Relaxed structures from a DFT study of Al on Cu's site paired with one Cu vacancy in Cu3Al (Pmmn)

They can include metastable forms and reference structures, such as a clean host or a free molecule. Learned potentials proposed many of the starting structures, and made any amorphous part.

A periodic cell (Al33Cu94), relaxed in r2SCAN:
127
Lattice="8.3747 0 8.9542 8.3747 0 -8.9542 8.3747 10.2772 0" pbc="T T T"
Al 10.514 2.581 -7.445
Al 14.645 7.702 -7.442
Cu 8.376 2.518 -6.032
Cu 12.578 2.568 -5.952
Al 12.558 5.133 -5.978
Cu 12.553 7.706 -5.968
Cu 16.738 7.676 -5.921
Al 16.746 10.234 -5.912
Cu 6.288 1.28 -5.222
Cu 10.465 1.273 -5.215
Cu 10.463 3.847 -5.212
Cu 14.66 3.854 -5.204
Cu 10.457 6.398 -5.232
Cu 14.645 6.408 -5.2
Cu 14.65 8.992 -5.215
Cu 18.844 8.994 -5.193
Cu 8.373 3.842 -3.762
Cu 12.568 8.993 -3.755
Cu 8.379 1.297 -3.745
Cu 12.555 1.289 -3.744
Cu 12.56 3.852 -3.737
Cu 12.556 6.432 -3.742
Cu 16.745 6.413 -3.723
Cu 16.75 8.97 -3.712
Cu 6.299 0.003 -3.001
Cu 10.467 0.001 -2.979
Al 6.29 2.576 -2.979
Al 10.463 2.572 -2.978
Al 14.657 2.556 -2.982
Cu 10.463 5.138 -2.987
Cu 14.649 5.132 -2.981
Al 10.456 7.691 -3.041
Al 14.647 7.703 -2.974
Al 18.843 7.703 -2.963
Cu 16.751 2.523 -1.552
Al 4.237 0.045 -1.536
Al 8.375 0.001 -1.494
Al 12.569 0 -1.505
Cu 4.216 2.599 -1.498
Cu 8.38 2.571 -1.494
Cu 12.544 2.582 -1.495
Al 8.379 5.143 -1.506
Al 16.747 5.12 -1.494
Al 12.551 5.158 -1.499
Cu 8.367 7.738 -1.509
Cu 12.524 7.745 -1.5
Cu 16.741 7.703 -1.477
Cu 20.943 7.718 -1.486
Cu 2.144 1.333 -0.765
Cu 14.629 1.309 -0.752
Cu 6.296 1.291 -0.728
Cu 10.469 1.28 -0.732
Cu 6.292 3.872 -0.729
Cu 10.464 3.872 -0.736
Cu 14.649 3.866 -0.741
Cu 18.85 3.869 -0.742
Cu 6.291 6.437 -0.731
Cu 14.642 6.425 -0.737
Cu 18.84 6.419 -0.732
Cu 10.457 6.464 -0.735
Cu 14.645 9.001 -0.734
Cu 18.844 9 -0.73
Cu 23.078 9.03 -0.731
Al 10.314 9.12 -0.744
Al 16.753 1.133 0.501
Cu 4.202 1.29 0.735
Cu 8.375 1.291 0.738
Cu 12.556 1.288 0.735
Cu 16.75 3.776 0.709
Cu 4.198 3.852 0.732
Cu 8.373 3.855 0.728
Cu 12.556 3.854 0.727
Cu 8.373 6.419 0.736
Cu 12.554 6.436 0.731
Cu 16.742 6.408 0.729
Cu 20.938 6.431 0.733
Cu 12.524 8.988 0.708
Cu 16.743 8.985 0.739
Cu 20.941 8.989 0.732
Cu 8.361 8.918 0.805
Cu 2.063 0.004 1.494
Cu 10.467 0 1.491
Cu 14.681 0.016 1.477
Al 6.284 2.573 1.506
Al 10.466 2.575 1.498
Al 14.616 2.592 1.514
Cu 6.282 5.141 1.497
Cu 10.466 5.139 1.483
Cu 14.657 5.138 1.48
Cu 18.836 5.131 1.478
Al 14.648 7.706 1.496
Al 18.836 7.704 1.496
Cu 14.649 10.273 1.491
Al 10.468 7.674 1.581
Al 12.566 0 2.969
Cu 8.374 2.568 2.981
Cu 12.551 2.574 2.994
Al 8.375 5.13 2.978
Al 12.566 5.141 2.973
Al 16.743 5.108 2.952
Cu 12.576 7.711 2.995
Cu 16.745 7.695 2.982
Al 12.559 10.273 2.969
Al 16.747 10.272 2.978
Cu 6.285 1.269 3.748
Cu 10.466 1.276 3.745
Cu 10.466 3.859 3.742
Cu 14.658 3.858 3.746
Cu 14.661 6.414 3.742
Cu 18.836 9.003 3.74
Cu 10.475 6.404 3.776
Cu 14.664 8.997 3.75
Cu 8.378 1.276 5.212
Cu 12.579 1.302 5.193
Cu 8.377 3.846 5.204
Cu 12.566 3.86 5.211
Cu 12.574 6.436 5.219
Cu 16.741 6.414 5.196
Cu 12.561 8.992 5.211
Cu 16.751 8.995 5.228
Cu 6.313 0.005 5.985
Cu 10.462 0.003 5.98
Al 10.477 2.562 5.967
Cu 10.472 5.134 5.976
Cu 14.659 5.147 5.972
Al 14.663 7.729 5.984
Al 12.567 5.153 7.458

A periodic cell (Al33Cu94), relaxed in r2SCAN:
127
Lattice="8.3747 0 8.9542 8.3747 0 -8.9542 8.3747 10.2772 0" pbc="T T T"
Al 14.665 7.728 -7.465
Cu 8.383 2.574 -5.978
Cu 12.553 2.575 -5.979
Al 12.563 5.125 -5.982
Cu 12.567 7.699 -5.982
Cu 16.753 7.71 -5.971
Al 16.758 10.262 -5.909
Cu 6.274 1.289 -5.205
Cu 10.469 1.294 -5.229
Cu 10.469 3.853 -5.228
Cu 14.672 3.874 -5.194
Cu 10.468 6.414 -5.214
Cu 14.657 6.425 -5.215
Cu 14.659 9.002 -5.221
Cu 18.843 8.976 -5.19
Cu 12.567 8.969 -3.782
Cu 8.38 1.3 -3.742
Cu 12.556 1.3 -3.742
Cu 8.375 3.846 -3.748
Cu 12.562 3.846 -3.748
Cu 12.558 6.421 -3.75
Cu 16.749 6.417 -3.737
Cu 16.754 8.968 -3.726
Cu 6.294 0.001 -2.996
Al 6.275 2.568 -2.966
Al 10.468 2.567 -2.985
Al 14.662 2.568 -2.966
Cu 10.468 5.137 -2.99
Cu 14.656 5.141 -2.985
Al 10.468 7.707 -2.981
Al 14.652 7.709 -2.977
Al 18.843 7.689 -2.959
Cu 18.843 10.267 -2.984
Al 12.568 10.238 -1.586
Cu 4.169 2.557 -1.494
Cu 8.372 2.565 -1.492
Cu 12.564 2.564 -1.492
Cu 16.767 2.556 -1.493
Al 8.376 5.143 -1.504
Al 12.561 5.143 -1.504
Al 16.757 5.116 -1.49
Cu 8.377 7.706 -1.489
Cu 12.56 7.706 -1.489
Cu 16.748 7.695 -1.484
Cu 20.937 7.695 -1.484
Al 16.745 10.273 -1.502
Al 20.941 10.273 -1.501
Cu 2.094 1.222 -0.81
Cu 6.245 1.278 -0.71
Cu 10.468 1.272 -0.741
Cu 14.692 1.278 -0.709
Cu 18.843 3.786 -0.686
Cu 6.291 3.859 -0.735
Cu 10.468 3.857 -0.748
Cu 14.645 3.859 -0.735
Cu 6.278 6.415 -0.736
Cu 10.468 6.419 -0.736
Cu 14.658 6.414 -0.736
Cu 18.843 6.372 -0.718
Cu 10.468 8.988 -0.737
Cu 14.649 9 -0.735
Cu 18.843 8.977 -0.731
Cu 23.037 9.001 -0.735
Cu 8.365 1.29 0.727
Cu 12.572 1.29 0.727
Al 4.01 1.417 0.744
Al 16.928 1.417 0.745
Cu 8.386 3.859 0.726
Cu 12.551 3.859 0.726
Cu 16.732 3.887 0.75
Cu 8.38 6.445 0.73
Cu 12.557 6.446 0.73
Cu 16.748 6.431 0.737
Cu 20.938 6.431 0.737
Cu 8.387 9.033 0.73
Cu 12.55 9.034 0.729
Cu 16.74 8.99 0.728
Cu 20.946 8.99 0.728
Cu 4.205 3.887 0.75
Cu 2.094 0.002 1.537
Cu 6.239 0.038 1.494
Cu 14.697 0.038 1.494
Al 6.319 2.615 1.529
Al 10.468 2.567 1.484
Al 14.618 2.615 1.529
Cu 10.469 5.139 1.483
Cu 18.844 5.091 1.501
Cu 6.303 5.165 1.491
Cu 14.634 5.165 1.491
Al 10.469 7.705 1.498
Al 14.647 7.728 1.49
Al 18.843 7.696 1.494
Cu 18.843 10.275 1.476
Cu 8.39 2.572 2.987
Cu 12.547 2.572 2.988
Al 8.382 5.144 2.976
Al 12.555 5.144 2.976
Al 16.749 5.124 2.972
Cu 12.559 7.71 2.984
Cu 16.745 7.698 2.972
Al 12.554 10.263 3.046
Al 16.745 10.272 2.96
Al 20.941 10.272 2.96
Cu 6.288 1.289 3.749
Cu 10.468 1.274 3.718
Cu 10.468 3.862 3.732
Cu 10.468 6.416 3.744
Cu 14.655 6.425 3.739
Cu 14.652 9.002 3.733
Cu 18.843 8.986 3.72
Cu 14.64 3.874 3.76
Cu 8.375 1.289 5.191
Cu 12.561 1.288 5.192
Cu 8.383 3.845 5.218
Cu 12.553 3.845 5.218
Cu 12.562 6.417 5.217
Cu 16.753 6.421 5.204
Cu 12.557 8.968 5.229
Cu 16.744 8.969 5.173
Cu 18.843 10.258 5.916
Cu 6.268 0.001 5.958
Al 10.468 2.562 5.952
Cu 10.468 5.127 5.965
Cu 14.655 5.141 5.969
Al 14.659 7.709 5.977
Al 16.743 10.238 7.368
Al 12.554 5.117 7.464

A periodic cell (Al33Cu94), relaxed in r2SCAN:
127
Lattice="8.3747 0 8.9542 8.3747 0 -8.9542 8.3747 10.2772 0" pbc="T T T"
Al 10.536 2.632 -7.494
Al 14.665 7.727 -7.45
Cu 12.547 2.541 -5.964
Cu 8.36 2.565 -5.998
Al 12.556 5.13 -5.973
Cu 12.557 7.707 -5.968
Cu 16.753 7.755 -5.978
Al 10.317 1.165 -5.225
Cu 6.302 1.276 -5.21
Cu 10.463 3.819 -5.207
Cu 14.649 3.863 -5.207
Cu 10.469 6.408 -5.216
Cu 14.66 6.433 -5.216
Cu 14.674 9.01 -5.219
Cu 18.865 8.969 -5.232
Cu 12.531 1.293 -3.764
Cu 8.373 3.845 -3.751
Cu 16.751 6.455 -3.753
Cu 16.756 9.034 -3.783
Cu 8.346 1.308 -3.735
Cu 12.559 3.846 -3.742
Cu 12.569 6.432 -3.748
Cu 12.559 8.989 -3.744
Cu 6.288 0.004 -3.007
Cu 10.449 0.015 -2.994
Al 6.271 2.575 -2.968
Al 14.654 2.574 -2.972
Cu 10.47 5.135 -2.997
Cu 14.656 5.148 -2.99
Al 10.466 7.699 -2.983
Al 14.667 7.726 -2.989
Al 18.844 7.731 -2.99
Al 10.465 2.599 -2.901
Al 4.189 -0.001 -1.507
Al 8.371 0.002 -1.502
Al 12.559 0.003 -1.51
Cu 16.747 2.533 -1.476
Cu 4.179 2.572 -1.489
Cu 8.363 2.575 -1.471
Cu 12.575 2.567 -1.484
Al 8.376 5.133 -1.506
Al 12.564 5.134 -1.506
Al 16.745 5.127 -1.503
Cu 8.375 7.692 -1.493
Cu 12.567 7.704 -1.5
Cu 16.752 7.706 -1.488
Cu 20.941 7.71 -1.489
Cu 14.665 8.998 -0.751
Cu 2.077 1.262 -0.722
Cu 6.281 1.28 -0.741
Cu 10.464 1.277 -0.722
Cu 14.672 1.27 -0.715
Cu 6.28 3.865 -0.728
Cu 10.467 3.868 -0.708
Cu 14.657 3.856 -0.725
Cu 18.841 3.874 -0.749
Cu 6.285 6.421 -0.727
Cu 10.47 6.415 -0.736
Cu 14.658 6.42 -0.744
Cu 18.842 6.43 -0.746
Cu 10.47 8.988 -0.742
Cu 18.839 9.005 -0.746
Cu 23.032 8.998 -0.736
Cu 4.203 1.286 0.721
Cu 8.374 1.293 0.737
Cu 12.553 1.287 0.732
Cu 16.747 3.826 0.731
Cu 4.21 3.865 0.73
Cu 8.371 3.855 0.743
Cu 12.55 3.856 0.736
Cu 8.378 6.423 0.732
Cu 12.565 6.426 0.731
Cu 16.749 6.421 0.73
Cu 20.941 6.436 0.738
Cu 8.379 8.973 0.735
Cu 12.581 8.973 0.712
Cu 16.754 8.987 0.729
Cu 20.93 8.989 0.73
Al 16.756 1.198 0.829
Cu 10.469 0.001 1.493
Al 6.281 2.575 1.502
Al 10.459 2.573 1.511
Al 14.588 2.592 1.535
Cu 6.283 5.15 1.5
Cu 10.467 5.146 1.5
Cu 14.661 5.137 1.49
Cu 18.841 5.15 1.486
Al 10.472 7.716 1.498
Al 14.667 7.701 1.49
Al 18.839 7.707 1.491
Cu 10.488 10.267 1.502
Cu 14.672 10.275 1.473
Cu 23.04 10.274 1.51
Al 12.613 10.235 2.947
Al 8.375 0.001 2.971
Al 12.568 0.004 2.978
Cu 8.367 2.573 2.987
Cu 12.538 2.572 3.004
Al 8.373 5.149 2.979
Al 12.563 5.135 2.982
Al 16.755 5.142 2.97
Cu 12.584 7.688 2.982
Cu 16.756 7.705 2.977
Cu 6.274 1.279 3.742
Cu 10.464 1.281 3.747
Cu 10.466 6.425 3.737
Cu 14.664 6.411 3.744
Cu 14.668 8.986 3.739
Cu 18.848 8.996 3.735
Cu 10.457 3.87 3.752
Cu 14.658 3.86 3.758
Cu 8.369 1.295 5.195
Cu 12.557 1.292 5.214
Cu 8.368 3.856 5.215
Cu 12.557 3.851 5.216
Cu 12.563 6.433 5.211
Cu 16.748 6.42 5.208
Cu 12.576 8.988 5.211
Cu 16.752 8.972 5.185
Cu 6.271 0.006 5.961
Cu 10.472 0 5.96
Al 10.457 2.574 5.982
Cu 14.654 5.139 5.974
Cu 10.464 5.154 5.964
Al 14.66 7.706 5.979
Al 16.747 10.231 7.374
Al 12.562 5.144 7.453

A periodic cell (Al33Cu94), relaxed in r2SCAN:
127
Lattice="8.3747 0 8.9542 8.3747 0 -8.9542 8.3747 10.2772 0" pbc="T T T"
Al 14.669 7.719 -7.45
Al 10.53 2.641 -7.42
Cu 8.376 2.536 -6.011
Cu 12.583 2.568 -5.952
Al 12.567 5.136 -5.979
Cu 12.561 7.704 -5.974
Cu 16.75 7.691 -5.951
Al 16.75 10.224 -5.901
Cu 6.28 1.283 -5.201
Cu 10.471 1.282 -5.202
Cu 10.456 3.87 -5.221
Cu 14.664 3.86 -5.206
Cu 10.464 6.419 -5.218
Cu 14.658 6.419 -5.207
Cu 14.648 8.993 -5.201
Cu 18.852 8.993 -5.201
Cu 8.376 3.844 -3.758
Cu 8.375 1.289 -3.734
Cu 12.561 1.287 -3.74
Cu 12.56 3.848 -3.743
Cu 12.559 6.428 -3.746
Cu 16.75 6.41 -3.722
Cu 12.56 8.983 -3.743
Cu 16.75 8.962 -3.717
Al 6.285 2.573 -2.979
Al 10.466 2.573 -2.98
Al 14.655 2.564 -2.977
Cu 10.464 5.138 -2.994
Cu 14.656 5.132 -2.984
Al 10.465 7.708 -2.974
Al 14.653 7.7 -2.968
Al 18.847 7.7 -2.968
Cu 14.655 10.274 -2.982
Cu 18.846 10.274 -2.982
Al 4.18 0.003 -1.5
Al 12.571 0.003 -1.5
Cu 16.75 2.547 -1.526
Cu 4.193 2.569 -1.493
Cu 8.376 2.573 -1.49
Cu 12.558 2.569 -1.493
Al 8.376 5.14 -1.502
Al 12.559 5.141 -1.506
Al 16.75 5.103 -1.454
Cu 8.375 7.701 -1.486
Cu 12.561 7.709 -1.487
Cu 16.75 7.696 -1.478
Cu 20.939 7.709 -1.487
Al 16.75 10.275 -1.502
Cu 2.078 1.297 -0.717
Cu 6.28 1.277 -0.736
Cu 10.47 1.277 -0.735
Cu 14.673 1.298 -0.716
Cu 6.282 3.861 -0.736
Cu 10.47 3.861 -0.736
Cu 14.665 3.853 -0.725
Cu 18.836 3.853 -0.727
Cu 6.285 6.422 -0.737
Cu 10.466 6.422 -0.736
Cu 14.661 6.4 -0.731
Cu 18.839 6.4 -0.731
Cu 10.464 9.009 -0.73
Cu 14.652 8.995 -0.736
Cu 18.848 8.995 -0.736
Cu 23.036 9.009 -0.73
Cu 4.188 1.292 0.737
Cu 8.375 1.298 0.726
Cu 12.564 1.292 0.737
Al 16.75 1.351 0.692
Cu 4.194 3.866 0.724
Cu 8.376 3.856 0.733
Cu 12.557 3.866 0.725
Cu 8.376 6.439 0.74
Cu 12.548 6.44 0.731
Cu 16.75 6.424 0.733
Cu 20.952 6.44 0.731
Cu 8.376 9.018 0.738
Cu 12.553 8.994 0.733
Cu 16.75 9.004 0.725
Cu 20.947 8.994 0.733
Cu 2.078 0.022 1.513
Cu 6.276 0.002 1.485
Cu 10.475 0.002 1.485
Cu 14.673 0.021 1.512
Al 6.279 2.575 1.498
Al 10.472 2.574 1.497
Al 14.596 2.641 1.535
Cu 6.285 5.143 1.491
Cu 10.467 5.143 1.491
Cu 14.656 5.161 1.478
Cu 18.844 5.16 1.477
Al 10.457 7.719 1.504
Al 14.655 7.713 1.485
Al 18.845 7.712 1.485
Al 16.75 5.099 2.925
Al 4.186 0 2.978
Al 12.565 0 2.978
Cu 8.376 2.571 2.975
Cu 12.542 2.568 3.002
Al 8.376 5.137 2.981
Al 12.559 5.136 2.975
Cu 12.565 7.704 2.98
Cu 16.75 7.691 2.964
Al 16.75 10.272 2.954
Cu 6.283 1.273 3.736
Cu 10.468 1.273 3.736
Cu 10.462 3.86 3.748
Cu 14.67 3.869 3.734
Cu 10.468 6.419 3.747
Cu 14.661 6.42 3.735
Cu 14.657 8.992 3.734
Cu 18.843 8.992 3.734
Cu 8.375 1.277 5.169
Cu 12.565 1.287 5.213
Cu 8.375 3.841 5.216
Cu 12.565 3.848 5.211
Cu 12.567 6.428 5.208
Cu 16.75 6.413 5.197
Cu 12.565 8.983 5.211
Cu 16.75 8.96 5.17
Cu 6.277 -0.001 5.959
Cu 10.474 -0.001 5.959
Al 10.47 2.564 5.976
Cu 10.469 5.132 5.97
Cu 14.662 5.138 5.96
Al 14.661 7.708 5.98
Al 12.567 5.141 7.448
Al 16.75 10.229 7.353

A periodic cell (Al33Cu94), relaxed in r2SCAN:
127
Lattice="8.3747 0 8.9542 8.3747 0 -8.9542 8.3747 10.2772 0" pbc="T T T"
Al 14.706 7.748 -7.465
Al 10.534 2.622 -7.425
Cu 8.375 2.55 -5.995
Cu 12.575 2.569 -5.957
Al 12.561 5.138 -5.982
Cu 12.568 7.704 -5.974
Cu 16.75 7.672 -5.933
Al 16.749 10.206 -5.921
Cu 6.281 1.288 -5.202
Cu 10.47 1.288 -5.202
Cu 10.466 3.867 -5.196
Cu 14.658 3.86 -5.209
Cu 10.467 6.419 -5.215
Cu 14.654 6.414 -5.211
Cu 14.66 8.993 -5.227
Cu 18.839 8.993 -5.227
Cu 8.375 1.293 -3.749
Cu 12.559 1.291 -3.742
Cu 8.375 3.846 -3.744
Cu 12.563 3.85 -3.739
Cu 12.559 6.426 -3.746
Cu 16.749 6.405 -3.713
Cu 12.567 8.981 -3.749
Cu 16.75 8.967 -3.717
Al 6.28 2.573 -2.969
Al 10.47 2.573 -2.969
Al 14.659 2.562 -2.975
Cu 10.464 5.144 -2.979
Cu 14.654 5.133 -2.983
Al 10.465 7.709 -2.971
Al 14.655 7.705 -2.982
Al 18.844 7.705 -2.982
Cu 14.661 10.275 -2.994
Cu 18.838 10.275 -2.995
Al 4.188 0 -1.506
Al 8.375 0.001 -1.501
Al 12.562 0 -1.506
Cu 4.18 2.568 -1.488
Cu 8.375 2.572 -1.497
Cu 12.57 2.568 -1.488
Cu 16.75 2.552 -1.513
Al 8.375 5.147 -1.492
Al 12.557 5.145 -1.499
Al 16.75 5.116 -1.484
Cu 8.375 7.708 -1.466
Cu 12.563 7.711 -1.493
Cu 16.75 7.701 -1.48
Cu 20.936 7.711 -1.493
Cu 2.076 1.256 -0.723
Cu 6.28 1.284 -0.737
Cu 10.47 1.285 -0.737
Cu 14.674 1.256 -0.722
Cu 14.652 3.849 -0.731
Cu 18.848 3.849 -0.731
Cu 6.284 3.867 -0.732
Cu 10.466 3.867 -0.732
Cu 6.291 6.441 -0.722
Cu 10.459 6.441 -0.722
Cu 14.655 6.414 -0.741
Cu 18.844 6.415 -0.741
Cu 10.442 9.008 -0.729
Cu 14.647 9.001 -0.739
Cu 18.852 9.001 -0.738
Cu 23.057 9.008 -0.729
Al 16.75 1.245 0.697
Cu 4.189 1.297 0.731
Cu 8.375 1.287 0.724
Cu 12.56 1.297 0.731
Cu 8.375 3.839 0.732
Cu 16.75 3.819 0.742
Cu 4.207 3.867 0.728
Cu 12.543 3.867 0.728
Cu 8.375 6.446 0.745
Cu 12.555 6.439 0.737
Cu 16.75 6.423 0.735
Cu 20.944 6.439 0.737
Cu 12.532 8.996 0.731
Cu 16.75 8.986 0.728
Cu 20.967 8.996 0.731
Cu 2.072 0.029 1.51
Cu 14.678 0.028 1.51
Al 6.284 2.573 1.5
Al 10.466 2.573 1.5
Al 14.59 2.622 1.529
Cu 6.292 5.153 1.49
Cu 10.458 5.153 1.49
Cu 14.657 5.154 1.484
Cu 18.842 5.154 1.484
Al 10.419 7.748 1.49
Al 14.648 7.714 1.489
Al 18.852 7.714 1.489
Cu 14.646 10.276 1.482
Cu 18.853 10.276 1.482
Cu 8.375 2.568 2.976
Cu 12.549 2.569 2.997
Al 8.375 5.129 2.98
Al 12.564 5.138 2.972
Al 16.75 5.13 2.969
Cu 12.557 7.704 2.98
Cu 16.749 7.701 2.97
Al 12.564 10.275 2.979
Al 16.75 10.275 2.955
Al 20.935 10.275 2.978
Cu 6.282 1.28 3.735
Cu 10.468 1.279 3.734
Cu 10.467 3.86 3.745
Cu 10.47 6.414 3.743
Cu 14.658 6.419 3.74
Cu 14.655 8.994 3.734
Cu 18.844 8.993 3.734
Cu 14.658 3.867 3.758
Cu 8.375 1.288 5.175
Cu 12.566 1.291 5.212
Cu 8.375 3.841 5.207
Cu 12.561 3.85 5.215
Cu 12.566 6.426 5.208
Cu 16.75 6.417 5.202
Cu 12.557 8.981 5.205
Cu 16.75 8.964 5.17
Cu 14.64 10.273 5.947
Cu 18.86 10.272 5.947
Al 10.466 2.562 5.979
Cu 10.471 5.133 5.971
Cu 14.661 5.144 5.975
Al 14.66 7.709 5.983
Al 16.75 10.229 7.328
Al 12.568 5.145 7.455
